Relaxed surfaces of Li2ThI6 (P-31c)

Miller indices refer to the conventional cell with roughly a = 7.5 Å, c = 13.8 Å. A slab's termination, or an adsorbate's site, needn't be the most stable one. Unless it was free, the lattice is the bulk crystal's, which may come from another functional.

A (10-10) slab with H2O added as an adsorbate (H2I24Li8OTh4), relaxed in r2SCAN+rVV10 with the first 21 atoms held:
39
Lattice="7.4491 0 0 0 13.7856 0 0 0 28.6226" pbc="T T F"
I 1.214 12.203 6.517
I 6.279 8.555 6.556
I 5.17 4.846 8.501
Th 0.02 10.501 8.592
I 2.359 1.818 8.731
Li 4.973 7.557 8.668
I 4.899 12.055 8.841
I 2.441 8.567 8.857
Li 0.101 3.369 9.149
I 6.242 1.693 10.871
Th 3.725 3.446 10.911
I 1.207 5.2 10.871
I 6.155 8.586 10.921
Li 3.725 10.339 10.911
I 1.294 12.092 10.921
I 2.5 8.586 13.011
I 4.949 12.092 13.011
Li 0 0 13.061
I 2.5 1.693 13.111
I 4.949 5.2 13.111
Li 0 6.893 13.061
I 6.191 8.557 15.091
I 1.251 5.226 15.196
Th 3.679 10.352 15.201
I 6.162 1.778 15.277
Li 3.65 3.538 15.257
I 1.244 12.159 15.292
I 2.45 1.778 17.349
I 4.881 5.241 17.333
I 2.46 8.64 17.417
Li 4.975 0.649 17.481
Th 7.444 3.646 17.54
Li 7.25 9.597 17.475
I 5.184 11.74 17.577
H 5.579 8.164 18.69
O 6.503 8.432 18.764
H 6.986 7.625 19.008
I 6.26 1.724 19.595
I 1.077 5.461 19.652
